Relaxed structures: Pm-3m Ba3SnO(100) on C2/m CuAl(001)

5 cells of Ba3SnO(100) on 6 of CuAl(001), with [02-1] along [100]; the film is strained by +0.2% and −1.9% in the plane and +0.8% along its normal. The learned potential PET-MAD placed the film on the substrate, for up to three pairs of terminations. DFT then relaxed up to 6 Å on each side of the interface, with the rest of the substrate held and the rest of the film rigid, and the same atoms of each slab alone.

The interface (90 Al, 45 Ba, 90 Cu, 15 O and 15 Sn atoms), relaxed in r2SCAN+rVV10:
255
Lattice="0 11.932 0 -12.1865 0 0 0 0 44.8" pbc="T T F"
Cu -8.132 0.29 6.934
Cu -4.069 0.29 6.934
Cu -0.007 0.29 6.934
Al -10.162 1.685 6.928
Al -6.1 1.685 6.928
Al -2.038 1.685 6.928
Cu -10.163 6.256 6.934
Cu -6.101 6.256 6.934
Cu -2.038 6.256 6.934
Al -8.131 7.652 6.928
Al -4.069 7.652 6.928
Al -0.007 7.652 6.928
Al -8.13 4.882 7.073
Al -4.068 4.882 7.073
Al -0.006 4.882 7.073
Al -10.161 10.848 7.073
Al -6.099 10.848 7.073
Al -2.037 10.848 7.073
Cu -8.129 2.494 8.079
Cu -4.067 2.494 8.079
Cu -0.005 2.494 8.079
Cu -10.16 4.038 8.125
Cu -6.098 4.038 8.125
Cu -2.036 4.038 8.125
Cu -10.16 8.46 8.079
Cu -6.098 8.46 8.079
Cu -2.036 8.46 8.079
Cu -8.129 10.004 8.125
Cu -4.067 10.004 8.125
Cu -0.005 10.004 8.125
Al -8.125 0.186 9.421
Al -4.062 0.186 9.421
Al 0 0.186 9.421
Al -10.156 6.152 9.421
Al -6.093 6.152 9.421
Al -2.031 6.152 9.421
Al -10.157 2.207 9.666
Al -6.095 2.207 9.666
Al -2.032 2.207 9.666
Al -8.126 8.173 9.666
Al -4.064 8.173 9.666
Al -0.001 8.173 9.666
Al -8.128 4.18 9.911
Al -4.066 4.18 9.911
Al -0.004 4.18 9.911
Al -10.159 10.146 9.911
Al -6.097 10.146 9.911
Al -2.035 10.146 9.911
Cu -10.157 0.324 11.126
Cu -6.095 0.324 11.126
Cu -2.033 0.324 11.126
Cu -8.126 6.29 11.126
Cu -4.064 6.29 11.126
Cu -0.002 6.29 11.126
Cu -8.126 1.933 11.16
Cu -4.064 1.933 11.16
Cu -0.001 1.933 11.16
Cu -10.157 7.899 11.16
Cu -6.095 7.899 11.16
Cu -2.033 7.899 11.16
Cu -8.124 4.128 12.441
Cu -4.062 4.128 12.441
Cu 0 4.128 12.441
Al -10.155 5.571 12.415
Al -6.093 5.571 12.415
Al -2.031 5.571 12.415
Cu -10.155 10.094 12.441
Cu -6.093 10.094 12.441
Cu -2.031 10.094 12.441
Al -8.124 11.537 12.415
Al -4.062 11.537 12.415
Al 0 11.537 12.415
Al -10.155 2.684 12.467
Al -6.093 2.684 12.467
Al -2.031 2.684 12.467
Al -8.124 8.65 12.467
Al -4.062 8.65 12.467
Al 0 8.65 12.467
Cu -10.155 0.349 13.719
Cu -6.093 0.349 13.719
Cu -2.031 0.349 13.719
Cu -8.124 6.315 13.719
Cu -4.062 6.315 13.719
Cu 0 6.315 13.719
Cu -8.124 1.987 13.787
Cu -4.062 1.987 13.787
Cu 0 1.987 13.787
Cu -10.155 7.953 13.787
Cu -6.093 7.953 13.787
Cu -2.031 7.953 13.787
Al -8.124 4.069 15.031
Al -4.062 4.069 15.031
Al 0 4.069 15.031
Al -10.155 10.035 15.031
Al -6.093 10.035 15.031
Al -2.031 10.035 15.031
Al -8.124 0.113 15.246
Al -4.062 0.113 15.246
Al 0 0.113 15.246
Al -10.155 6.079 15.246
Al -6.093 6.079 15.246
Al -2.031 6.079 15.246
Al -10.155 2.123 15.462
Al -6.093 2.123 15.462
Al -2.031 2.123 15.462
Al -8.124 8.088 15.462
Al -4.062 8.088 15.462
Al 0 8.088 15.462
Cu -10.155 4.204 16.706
Cu -6.093 4.204 16.706
Cu -2.031 4.204 16.706
Cu -8.124 10.17 16.706
Cu -4.062 10.17 16.706
Cu 0 10.17 16.706
Cu -8.124 5.842 16.773
Cu -4.062 5.842 16.773
Cu 0 5.842 16.773
Cu -10.155 11.808 16.773
Cu -6.093 11.808 16.773
Cu -2.031 11.808 16.773
Cu -10.161 2.057 17.995
Cu -2.041 2.062 18.032
Al -8.119 3.505 18.049
Cu -12.182 8.023 17.984
Cu -4.072 8.037 18.019
Al -2.031 9.464 17.993
Al -8.12 0.638 18.081
Al -4.048 0.616 18.111
Al -0.01 0.611 18.075
Cu -6.078 2.075 18.078
Al -4.05 3.53 18.056
Al -0.023 3.495 18.128
Al -10.161 6.571 18.111
Al -6.107 6.597 18.091
Al -2.021 6.579 18.076
Cu -8.141 8.029 18.071
Al -10.165 9.488 18.082
Al -6.094 9.496 18.07
Cu -10.15 4.212 19.28
Cu -6.09 4.261 19.332
Cu -8.129 10.219 19.331
Cu -4.039 10.227 19.329
Cu -0.042 10.206 19.349
Cu -10.128 11.862 19.348
Cu -6.104 11.858 19.333
Cu -2.054 4.279 19.394
Cu -12.185 5.789 19.358
Cu -8.129 5.852 19.351
Cu -4.066 5.919 19.362
Cu -2.023 11.773 19.42
Al -11.96 7.973 20.442
Al -10.133 2.052 20.614
Al -1.992 2.063 20.59
Al -4.305 8.012 20.584
Al -6.076 1.979 20.688
Al -8.217 7.913 20.701
Al -12.138 0.221 20.922
Cu -12.172 3.747 20.85
Al -8.13 4.056 20.928
Al -4.126 4.165 20.924
Al -1.975 6.282 20.942
Al -10.116 10.061 20.949
Al -6.13 10.133 20.932
Al -10.189 5.899 21.029
Al -2.14 9.576 20.951
Al -3.955 0.046 21.079
Al -8.172 0.064 21.117
Al -6.149 6.022 21.099
Cu -0.065 10.034 22.044
Cu -3.91 2.171 22.174
Cu -2.125 4.09 22.219
Cu -6.157 8.142 22.241
Cu -8.154 2.158 22.287
Cu -10.32 8.017 22.289
Cu -8.106 9.724 22.329
Cu -10.21 3.745 22.435
Cu -6.074 3.776 22.368
Cu -4.191 9.844 22.355
Cu -0.753 7.822 22.674
Al -0.071 5.294 22.816
Sn -2.031 10.373 23.796
Ba -5.92 0.387 23.896
Ba -0.71 1.953 23.873
Ba -3.54 7.115 23.907
Ba -8.17 5.766 23.962
Sn -4.109 3.741 24.217
Ba -10.321 10.54 24.359
Sn -9.367 2.048 24.525
Sn -6.842 8.983 24.617
Sn -11.45 7.034 24.652
Ba -6.74 3.08 26.689
Ba -1.819 5.329 26.709
Ba -4.258 10.13 26.682
Ba -10.47 4.292 26.852
Ba -0.802 9.035 26.948
O -5.564 0.588 26.971
Ba -3.175 1.785 27.038
O -0.752 2.922 27.024
O -8.014 5.397 27.018
O -3.183 7.662 26.975
Ba -5.588 6.595 27.091
Ba -9.21 7.833 27.093
O -10.461 10.24 27.069
Ba -7.912 11.393 27.099
Ba -11.531 0.732 27.209
Ba -5.58 0.603 29.689
Sn -9.232 1.797 29.69
Ba -0.705 2.99 29.689
Sn -4.358 4.183 29.69
Ba -8.017 5.376 29.689
Sn -11.67 6.57 29.69
Ba -3.143 7.762 29.689
Sn -6.795 8.956 29.69
Ba -10.455 10.149 29.689
Sn -1.92 11.342 29.69
Ba -11.673 0.603 32.428
O -5.58 0.603 32.429
Ba -3.142 1.794 32.429
Ba -6.798 2.99 32.428
O -0.706 2.989 32.429
Ba -10.453 4.18 32.429
O -8.017 5.376 32.429
Ba -1.924 5.376 32.428
Ba -5.579 6.567 32.429
Ba -9.236 7.762 32.428
O -3.143 7.762 32.429
Ba -0.704 8.953 32.429
O -10.455 10.149 32.429
Ba -4.361 10.149 32.428
Ba -8.016 11.339 32.429
Ba -5.585 0.598 35.169
Ba -0.711 2.984 35.169
Ba -8.023 5.37 35.169
Ba -3.148 7.757 35.169
Ba -10.46 10.143 35.169
Sn -9.235 1.793 35.351
Sn -4.36 4.179 35.351
Sn -11.672 6.566 35.351
Sn -6.798 8.952 35.351
Sn -1.923 11.338 35.351
O -5.58 0.596 37.731
O -0.706 2.982 37.731
O -8.018 5.368 37.731
O -3.143 7.755 37.731
O -10.455 10.141 37.731
Ba -11.677 0.599 37.932
Ba -3.15 1.788 37.905
Ba -6.803 2.985 37.932
Ba -10.462 4.174 37.905
Ba -1.928 5.371 37.932
Ba -5.587 6.561 37.905
Ba -9.24 7.758 37.932
Ba -0.713 8.947 37.905
Ba -4.365 10.144 37.932
Ba -8.025 11.334 37.905

The strained slab of Pm-3m Ba3SnO(100) alone (45 Ba, 15 O and 15 Sn atoms), relaxed in r2SCAN+rVV10:
75
Lattice="0 11.932 0 -12.1865 0 0 0 0 28" pbc="T T F"
Ba -5.574 0.624 7.095
Ba -0.699 3.011 7.097
Ba -8.011 5.398 7.098
Ba -3.137 7.784 7.095
Ba -10.448 10.17 7.096
Sn -9.229 1.818 7.607
Sn -4.354 4.205 7.607
Sn -11.666 6.591 7.607
Sn -6.791 8.978 7.607
Sn -1.918 11.364 7.606
O -5.573 0.625 9.905
O -0.699 3.011 9.902
O -8.011 5.397 9.902
O -3.136 7.784 9.905
O -10.448 10.17 9.903
Ba -11.667 0.625 9.954
Ba -3.136 1.819 9.961
Ba -6.791 3.012 9.954
Ba -10.447 4.204 9.961
Ba -1.916 5.398 9.954
Ba -5.572 6.592 9.961
Ba -9.229 7.785 9.954
Ba -0.698 8.977 9.96
Ba -4.353 10.171 9.955
Ba -8.01 11.364 9.961
Ba -5.573 0.625 12.714
Sn -9.226 1.818 12.715
Ba -0.699 3.011 12.714
Sn -4.351 4.205 12.715
Ba -8.011 5.397 12.714
Sn -11.663 6.591 12.715
Ba -3.136 7.784 12.714
Sn -6.788 8.977 12.715
Ba -10.448 10.17 12.714
Sn -1.914 11.364 12.715
Ba -11.666 0.625 15.453
O -5.573 0.625 15.454
Ba -3.135 1.815 15.454
Ba -6.792 3.011 15.453
O -0.699 3.011 15.454
Ba -10.447 4.202 15.454
O -8.011 5.397 15.454
Ba -1.917 5.398 15.453
Ba -5.572 6.588 15.454
Ba -9.229 7.784 15.453
O -3.136 7.784 15.454
Ba -0.698 8.975 15.454
O -10.448 10.17 15.454
Ba -4.354 10.17 15.453
Ba -8.009 11.361 15.454
Ba -5.578 0.619 18.194
Ba -0.704 3.006 18.194
Ba -8.016 5.392 18.194
Ba -3.141 7.778 18.194
Ba -10.453 10.165 18.194
Sn -9.228 1.814 18.376
Sn -4.354 4.201 18.376
Sn -11.666 6.587 18.376
Sn -6.791 8.974 18.376
Sn -1.916 11.36 18.376
O -5.574 0.617 20.756
O -0.699 3.003 20.756
O -8.011 5.39 20.756
O -3.136 7.776 20.756
O -10.448 10.163 20.756
Ba -3.143 1.81 20.93
Ba -10.455 4.196 20.93
Ba -5.581 6.582 20.93
Ba -0.706 8.969 20.93
Ba -8.018 11.355 20.93
Ba -11.67 0.62 20.957
Ba -6.796 3.006 20.957
Ba -1.921 5.393 20.957
Ba -9.233 7.779 20.957
Ba -4.359 10.166 20.957

The interface (90 Al, 45 Ba, 90 Cu, 15 O and 15 Sn atoms), relaxed in r2SCAN+rVV10:
255
Lattice="0 11.932 0 -12.1865 0 0 0 0 44.8" pbc="T T F"
Al -8.127 0.045 6.89
Al -4.065 0.045 6.89
Al -0.003 0.045 6.89
Al -10.161 2.29 6.899
Al -6.099 2.29 6.899
Al -2.037 2.29 6.899
Al -10.158 6.011 6.89
Al -6.096 6.011 6.89
Al -2.034 6.011 6.89
Al -8.13 8.256 6.899
Al -4.068 8.256 6.899
Al -0.006 8.256 6.899
Al -8.131 4.137 7.254
Al -4.069 4.137 7.254
Al -0.007 4.137 7.254
Al -10.162 10.103 7.254
Al -6.1 10.103 7.254
Al -2.038 10.103 7.254
Cu -10.157 0.354 8.454
Cu -6.095 0.354 8.454
Cu -2.033 0.354 8.454
Cu -8.127 1.963 8.491
Cu -4.065 1.963 8.491
Cu -0.003 1.963 8.491
Cu -8.126 6.32 8.454
Cu -4.064 6.32 8.454
Cu -0.002 6.32 8.454
Cu -10.158 7.929 8.491
Cu -6.096 7.929 8.491
Cu -2.034 7.929 8.491
Al -10.158 2.708 9.8
Al -6.096 2.708 9.8
Al -2.033 2.708 9.8
Cu -8.129 4.15 9.831
Cu -4.066 4.15 9.831
Cu -0.004 4.15 9.831
Al -10.157 5.584 9.765
Al -6.095 5.584 9.765
Al -2.033 5.584 9.765
Al -8.127 8.674 9.8
Al -4.064 8.674 9.8
Al -0.002 8.674 9.8
Cu -10.16 10.116 9.831
Cu -6.097 10.116 9.831
Cu -2.035 10.116 9.831
Al -8.126 11.55 9.765
Al -4.064 11.55 9.765
Al -0.002 11.55 9.765
Cu -10.157 0.366 11.09
Cu -6.095 0.366 11.09
Cu -2.033 0.366 11.09
Cu -8.126 1.979 11.114
Cu -4.064 1.979 11.114
Cu -0.002 1.979 11.114
Cu -8.126 6.332 11.09
Cu -4.064 6.332 11.09
Cu -0.002 6.332 11.09
Cu -10.157 7.945 11.114
Cu -6.095 7.945 11.114
Cu -2.033 7.945 11.114
Al -8.124 4.069 12.361
Al -4.062 4.069 12.361
Al 0 4.069 12.361
Al -10.155 10.035 12.361
Al -6.093 10.035 12.361
Al -2.031 10.035 12.361
Al -8.124 0.113 12.576
Al -4.062 0.113 12.576
Al 0 0.113 12.576
Al -10.155 6.079 12.576
Al -6.093 6.079 12.576
Al -2.031 6.079 12.576
Al -10.155 2.123 12.792
Al -6.093 2.123 12.792
Al -2.031 2.123 12.792
Al -8.124 8.088 12.792
Al -4.062 8.088 12.792
Al 0 8.088 12.792
Cu -10.155 4.204 14.036
Cu -6.093 4.204 14.036
Cu -2.031 4.204 14.036
Cu -8.124 10.17 14.036
Cu -4.062 10.17 14.036
Cu 0 10.17 14.036
Cu -8.124 5.842 14.104
Cu -4.062 5.842 14.104
Cu 0 5.842 14.104
Cu -10.155 11.808 14.104
Cu -6.093 11.808 14.104
Cu -2.031 11.808 14.104
Al -8.124 0.62 15.407
Al -4.062 0.62 15.407
Al 0 0.62 15.407
Cu -10.155 2.064 15.381
Cu -6.093 2.064 15.381
Cu -2.031 2.064 15.381
Al -8.124 3.508 15.356
Al -4.062 3.508 15.356
Al 0 3.508 15.356
Al -10.155 6.586 15.407
Al -6.093 6.586 15.407
Al -2.031 6.586 15.407
Cu -8.124 8.03 15.381
Cu -4.062 8.03 15.381
Cu 0 8.03 15.381
Al -10.155 9.474 15.356
Al -6.093 9.474 15.356
Al -2.031 9.474 15.356
Cu -10.155 4.252 16.659
Cu -6.093 4.252 16.659
Cu -2.031 4.252 16.659
Cu -8.124 5.889 16.727
Cu -4.062 5.889 16.727
Cu 0 5.889 16.727
Cu -8.124 10.218 16.659
Cu -4.062 10.218 16.659
Cu 0 10.218 16.659
Cu -10.155 11.855 16.727
Cu -6.093 11.855 16.727
Cu -2.031 11.855 16.727
Al -4.056 7.963 17.94
Al -10.17 1.99 17.975
Al -6.071 1.99 17.991
Al -2.038 1.988 17.956
Al -8.131 7.958 17.975
Al -0.016 7.954 17.955
Al -8.116 4.04 18.195
Al -4.068 4.028 18.205
Al -0.001 4.005 18.188
Al -10.149 9.995 18.188
Al -6.094 9.996 18.173
Al -2.034 9.989 18.202
Al -12.181 0.041 18.428
Al -4.062 0.046 18.416
Al -8.133 0.061 18.411
Al -10.168 6.011 18.431
Al -6.094 6.021 18.399
Al -2.03 6.003 18.409
Cu -4.026 2.13 19.633
Cu -8.115 2.153 19.646
Cu -10.186 8.107 19.638
Cu -6.092 8.113 19.61
Cu -2.031 8.084 19.632
Cu -0.04 2.116 19.652
Cu -2.051 3.746 19.682
Cu -10.124 3.776 19.674
Cu -6.106 3.781 19.691
Cu -12.176 9.716 19.672
Cu -4.081 9.72 19.672
Cu -8.107 9.768 19.664
Al -10.188 1.472 20.92
Al -12.149 4.444 20.935
Al -4.055 7.305 20.909
Al -8.155 7.439 20.895
Al -6.059 1.466 20.985
Cu -6.138 5.946 20.967
Cu -2.006 5.921 20.978
Cu -10.174 5.951 21.037
Al -0.015 7.373 20.971
Al -10.133 10.448 20.981
Al -2.023 10.422 20.988
Al -6.105 10.571 21.045
Cu -12.155 11.875 21.033
Cu -8.143 11.926 21.009
Cu -4.043 11.912 20.997
Al -1.993 1.326 21.093
Al -4.096 4.546 21.097
Al -8.155 4.56 21.071
Cu -8.122 2.226 22.138
Cu -3.983 2.302 22.138
Cu -6.062 8.168 22.073
Cu -2.018 3.716 22.155
Cu -2.086 8.133 22.231
Cu -10.152 8.21 22.206
Cu -4.106 9.648 22.165
Cu -0.001 9.597 22.223
Cu -12.177 2.219 22.277
Cu -10.157 3.682 22.299
Cu -6.146 3.711 22.26
Cu -8.088 9.657 22.264
Sn -4.147 7.427 23.89
Ba -10.039 0.131 23.954
Ba -0.208 5.537 23.98
Ba -7.923 6.816 24.124
Sn -6.068 9.982 24.057
Sn -1.86 2.103 24.184
Ba -2.245 10.613 24.349
Ba -5.609 1.509 24.44
Sn -8.537 3.458 24.411
Sn -11.221 8.759 24.579
Ba -11.331 2.689 26.555
Ba -8.613 9.82 26.75
Ba -6.278 5.023 26.816
Ba -1.56 7.51 26.87
O -9.996 0.284 27.044
Ba -2.711 3.9 26.991
O -0.302 5.101 26.998
O -5.167 2.629 27.085
O -7.606 7.352 27.064
Ba -5.13 8.65 27.099
O -2.618 9.927 27.111
Ba -10.057 6.265 27.181
Ba -0.069 10.954 27.248
Ba -3.802 0.336 27.252
Ba -7.736 1.577 27.316
Ba -10.011 0.289 29.738
Sn -1.477 1.483 29.739
Ba -5.137 2.676 29.738
Sn -8.789 3.869 29.739
Ba -0.262 5.062 29.738
Sn -3.914 6.256 29.739
Ba -7.574 7.449 29.738
Sn -11.226 8.642 29.739
Ba -2.699 9.835 29.738
Sn -6.352 11.028 29.739
O -10.011 0.289 32.477
Ba -3.918 0.29 32.477
Ba -7.573 1.48 32.477
Ba -11.23 2.676 32.477
O -5.137 2.676 32.477
Ba -2.698 3.866 32.477
Ba -6.355 5.062 32.477
O -0.262 5.062 32.477
Ba -10.01 6.253 32.477
O -7.574 7.448 32.477
Ba -1.48 7.449 32.477
Ba -5.136 8.639 32.477
Ba -8.793 9.835 32.477
O -2.7 9.835 32.477
Ba -0.261 11.026 32.477
Ba -10.017 0.284 35.218
Ba -5.142 2.67 35.218
Ba -0.267 5.057 35.218
Ba -7.579 7.443 35.218
Ba -2.705 9.829 35.218
Sn -1.48 1.479 35.399
Sn -8.792 3.865 35.399
Sn -3.917 6.252 35.399
Sn -11.229 8.638 35.399
Sn -6.354 11.025 35.399
O -10.012 0.282 37.78
O -5.137 2.668 37.78
O -0.263 5.055 37.78
O -7.574 7.441 37.78
O -2.7 9.827 37.78
Ba -3.922 0.285 37.98
Ba -7.581 1.474 37.953
Ba -11.234 2.671 37.98
Ba -2.707 3.861 37.953
Ba -6.359 5.057 37.98
Ba -10.019 6.247 37.953
Ba -1.485 7.444 37.98
Ba -5.144 8.633 37.953
Ba -8.797 9.83 37.98
Ba -0.27 11.02 37.953

The interface (90 Al, 45 Ba, 90 Cu, 15 O and 15 Sn atoms), relaxed in r2SCAN+rVV10:
255
Lattice="0 11.932 0 -12.1865 0 0 0 0 44.8" pbc="T T F"
Cu -8.132 0.29 6.688
Cu -4.069 0.29 6.688
Cu -0.007 0.29 6.688
Al -10.162 1.685 6.682
Al -6.1 1.685 6.682
Al -2.038 1.685 6.682
Cu -10.163 6.256 6.688
Cu -6.101 6.256 6.688
Cu -2.038 6.256 6.688
Al -8.131 7.652 6.682
Al -4.069 7.652 6.682
Al -0.007 7.652 6.682
Al -8.13 4.882 6.827
Al -4.068 4.882 6.827
Al -0.006 4.882 6.827
Al -10.161 10.848 6.827
Al -6.099 10.848 6.827
Al -2.037 10.848 6.827
Cu -8.129 2.494 7.833
Cu -4.067 2.494 7.833
Cu -0.005 2.494 7.833
Cu -10.16 8.46 7.833
Cu -6.098 8.46 7.833
Cu -2.036 8.46 7.833
Cu -10.16 4.038 7.879
Cu -6.098 4.038 7.879
Cu -2.036 4.038 7.879
Cu -8.129 10.004 7.879
Cu -4.067 10.004 7.879
Cu -0.005 10.004 7.879
Al -8.125 0.186 9.175
Al -4.062 0.186 9.175
Al 0 0.186 9.175
Al -10.156 6.152 9.175
Al -6.093 6.152 9.175
Al -2.031 6.152 9.175
Al -10.157 2.207 9.42
Al -6.095 2.207 9.42
Al -2.032 2.207 9.42
Al -8.126 8.173 9.42
Al -4.064 8.173 9.42
Al -0.001 8.173 9.42
Al -8.128 4.18 9.665
Al -4.066 4.18 9.665
Al -0.004 4.18 9.665
Al -10.159 10.146 9.665
Al -6.097 10.146 9.665
Al -2.035 10.146 9.665
Cu -10.157 0.324 10.88
Cu -6.095 0.324 10.88
Cu -2.033 0.324 10.88
Cu -8.126 1.933 10.914
Cu -4.064 1.933 10.914
Cu -0.001 1.933 10.914
Cu -8.126 6.29 10.88
Cu -4.064 6.29 10.88
Cu -0.002 6.29 10.88
Cu -10.157 7.899 10.914
Cu -6.095 7.899 10.914
Cu -2.033 7.899 10.914
Al -10.155 2.684 12.221
Al -6.093 2.684 12.221
Al -2.031 2.684 12.221
Cu -8.124 4.128 12.195
Cu -4.062 4.128 12.195
Cu 0 4.128 12.195
Al -10.155 5.571 12.169
Al -6.093 5.571 12.169
Al -2.031 5.571 12.169
Al -8.124 8.65 12.221
Al -4.062 8.65 12.221
Al 0 8.65 12.221
Cu -10.155 10.094 12.195
Cu -6.093 10.094 12.195
Cu -2.031 10.094 12.195
Al -8.124 11.537 12.169
Al -4.062 11.537 12.169
Al 0 11.537 12.169
Cu -10.155 0.349 13.473
Cu -6.093 0.349 13.473
Cu -2.031 0.349 13.473
Cu -8.124 1.987 13.541
Cu -4.062 1.987 13.541
Cu 0 1.987 13.541
Cu -8.124 6.315 13.473
Cu -4.062 6.315 13.473
Cu 0 6.315 13.473
Cu -10.155 7.953 13.541
Cu -6.093 7.953 13.541
Cu -2.031 7.953 13.541
Al -8.124 4.069 14.785
Al -4.062 4.069 14.785
Al 0 4.069 14.785
Al -10.155 10.035 14.785
Al -6.093 10.035 14.785
Al -2.031 10.035 14.785
Al -8.124 0.113 15
Al -4.062 0.113 15
Al 0 0.113 15
Al -10.155 6.079 15
Al -6.093 6.079 15
Al -2.031 6.079 15
Al -10.155 2.123 15.216
Al -6.093 2.123 15.216
Al -2.031 2.123 15.216
Al -8.124 8.088 15.216
Al -4.062 8.088 15.216
Al 0 8.088 15.216
Cu -10.155 4.204 16.46
Cu -6.093 4.204 16.46
Cu -2.031 4.204 16.46
Cu -8.124 5.842 16.527
Cu -4.062 5.842 16.527
Cu 0 5.842 16.527
Cu -8.124 10.17 16.46
Cu -4.062 10.17 16.46
Cu 0 10.17 16.46
Cu -10.155 11.808 16.527
Cu -6.093 11.808 16.527
Cu -2.031 11.808 16.527
Al -4.067 0.632 17.825
Al -12.178 0.658 17.814
Cu -10.134 2.066 17.794
Cu -6.105 2.058 17.786
Cu -2.032 2.079 17.794
Al -12.176 3.519 17.803
Al -8.124 3.517 17.822
Al -4.074 3.501 17.786
Al -2.022 6.614 17.816
Cu -12.171 8.03 17.826
Cu -8.128 8.005 17.791
Cu -4.069 8.03 17.789
Al -10.153 9.456 17.79
Al -6.098 9.466 17.777
Al -2.03 9.464 17.772
Al -8.119 0.6 17.863
Al -10.149 6.548 17.889
Al -6.103 6.566 17.853
Cu -2.04 4.282 18.998
Cu -0.004 10.241 18.998
Cu -6.099 4.207 19.127
Cu -8.117 5.807 19.146
Cu -4.051 5.878 19.059
Cu -0.011 5.899 19.136
Cu -8.146 10.134 19.102
Cu -4.046 10.195 19.072
Cu -10.152 11.818 19.071
Cu -6.083 11.794 19.082
Cu -2.034 11.86 19.072
Cu -10.156 4.189 19.154
Al -10.019 1.888 20.423
Al -6.131 1.939 20.367
Al -2.011 2.017 20.397
Al -8.06 7.874 20.383
Al -3.954 7.9 20.383
Al -12.177 8.005 20.525
Al -4.011 4.16 20.64
Al -1.942 10.083 20.636
Al -0.13 4.118 20.687
Al -6.104 9.987 20.651
Al -10.307 10.175 20.745
Al -4.057 0.041 20.809
Al -0.04 0.096 20.755
Al -6.047 6.06 20.816
Al -8.065 11.928 20.793
Al -8.126 4.077 20.858
Al -10.19 5.981 20.896
Al -1.992 5.985 20.875
Cu -4.133 2.144 21.773
Cu -10.078 8.156 21.823
Cu -3.973 9.813 21.819
Cu -12.077 2.16 21.889
Cu -10.248 3.728 21.881
Cu -6.025 3.843 21.907
Cu -2.002 8.106 21.93
Cu -8.21 9.721 21.867
Cu -7.841 1.982 22.209
Cu -2.196 3.689 22.214
Cu -5.764 8.176 22.161
Cu -0.163 9.976 22.295
Ba -10.142 0.069 23.78
Ba -4.008 5.946 23.815
Ba -7.824 6.768 23.886
Ba -1.758 1.006 23.959
Ba -0.226 4.982 24.138
Ba -6.41 10.761 24.103
O -5.553 8.157 24.233
O -7.72 1.323 24.258
O -2.56 3.621 24.282
O -0.324 10.594 24.34
Ba -5.315 2.444 24.564
Ba -11.15 8.341 24.64
Ba -2.715 9.434 24.599
Ba -9.021 3.563 24.67
O -10.105 5.965 24.754
Ba -5.435 8.166 26.844
Ba -2.64 3.627 26.875
Ba -7.757 1.005 26.989
Ba -0.269 10.893 26.982
Sn -4.026 11.895 26.995
Sn -11.336 2.352 27.101
Sn -6.446 4.683 27.101
Sn -1.572 7.161 27.099
Sn -8.863 9.539 27.124
Ba -10.061 5.966 27.176
O -7.672 1.159 29.772
Ba -1.579 1.159 29.772
Ba -5.234 2.349 29.772
Ba -8.89 3.545 29.772
O -2.797 3.545 29.772
Ba -0.359 4.736 29.772
O -10.11 5.931 29.772
Ba -4.016 5.932 29.772
Ba -7.671 7.122 29.772
Ba -11.328 8.318 29.772
O -5.235 8.318 29.772
Ba -2.796 9.508 29.772
Ba -6.453 10.704 29.772
O -0.36 10.704 29.772
Ba -10.108 11.895 29.772
Ba -7.672 1.159 32.512
Sn -11.324 2.352 32.513
Ba -2.797 3.545 32.512
Sn -6.45 4.739 32.513
Ba -10.109 5.931 32.512
Sn -1.575 7.125 32.513
Ba -5.235 8.318 32.512
Sn -8.887 9.511 32.513
Ba -0.36 10.704 32.512
Sn -4.012 11.898 32.513
Ba -1.575 1.163 35.239
Ba -5.234 2.352 35.231
Ba -8.887 3.55 35.239
Ba -0.359 4.738 35.231
Ba -4.013 5.936 35.239
Ba -7.671 7.125 35.231
Ba -11.324 8.323 35.239
Ba -2.796 9.511 35.231
Ba -6.45 10.709 35.239
Ba -10.108 11.898 35.231
O -7.675 1.161 35.386
O -2.8 3.547 35.386
O -10.112 5.933 35.386
O -5.238 8.32 35.386
O -0.363 10.706 35.386
Sn -11.326 2.353 37.689
Sn -6.452 4.74 37.689
Sn -1.577 7.126 37.689
Sn -8.889 9.512 37.689
Sn -4.014 11.899 37.689
Ba -7.678 1.158 38.158
Ba -2.804 3.544 38.158
Ba -10.116 5.93 38.158
Ba -5.241 8.317 38.158
Ba -0.366 10.703 38.158

The strained slab of Pm-3m Ba3SnO(100) alone (45 Ba, 15 O and 15 Sn atoms), relaxed in r2SCAN+rVV10:
75
Lattice="0 11.932 0 -12.1865 0 0 0 0 28" pbc="T T F"
Ba -1.571 1.157 6.992
Ba -8.883 3.543 6.992
Ba -4.008 5.929 6.992
Ba -11.32 8.316 6.992
Ba -6.445 10.702 6.992
Ba -5.226 2.349 7.058
Ba -0.352 4.735 7.058
Ba -7.664 7.122 7.058
Ba -2.789 9.508 7.058
Ba -10.101 11.895 7.058
O -7.665 1.155 7.247
O -2.791 3.541 7.247
O -10.102 5.928 7.247
O -5.228 8.314 7.247
O -0.353 10.7 7.247
Sn -11.319 2.35 9.695
Sn -6.444 4.736 9.695
Sn -1.57 7.123 9.695
Sn -8.882 9.509 9.695
Sn -4.007 11.896 9.695
Ba -7.664 1.157 9.819
Ba -2.789 3.544 9.819
Ba -10.101 5.93 9.819
Ba -5.227 8.316 9.819
Ba -0.352 10.703 9.819
O -7.663 1.159 12.558
Ba -1.569 1.16 12.558
Ba -5.224 2.35 12.558
Ba -8.881 3.546 12.558
O -2.788 3.546 12.558
Ba -0.349 4.737 12.558
O -10.1 5.932 12.558
Ba -4.006 5.932 12.558
Ba -7.661 7.123 12.558
Ba -11.318 8.319 12.558
O -5.225 8.319 12.558
Ba -2.787 9.509 12.558
Ba -6.444 10.705 12.558
O -0.351 10.705 12.558
Ba -10.099 11.896 12.558
Ba -7.662 1.159 15.298
Sn -11.315 2.353 15.299
Ba -2.788 3.546 15.298
Sn -6.44 4.739 15.299
Ba -10.1 5.932 15.298
Sn -1.566 7.126 15.299
Ba -5.225 8.319 15.298
Sn -8.878 9.512 15.299
Ba -0.351 10.705 15.298
Sn -4.003 11.899 15.299
Ba -1.566 1.164 18.025
Ba -5.224 2.353 18.017
Ba -8.878 3.551 18.025
Ba -0.35 4.739 18.017
Ba -4.003 5.937 18.025
Ba -7.662 7.126 18.017
Ba -11.315 8.323 18.025
Ba -2.787 9.512 18.017
Ba -6.44 10.71 18.025
Ba -10.099 11.898 18.017
O -7.665 1.161 18.172
O -2.791 3.548 18.172
O -10.103 5.934 18.172
O -5.228 8.321 18.172
O -0.354 10.707 18.172
Sn -11.317 2.354 20.475
Sn -6.442 4.74 20.475
Sn -1.568 7.127 20.475
Sn -8.88 9.513 20.475
Sn -4.005 11.9 20.475
Ba -7.669 1.158 20.945
Ba -2.794 3.545 20.945
Ba -10.106 5.931 20.945
Ba -5.232 8.318 20.945
Ba -0.357 10.704 20.945
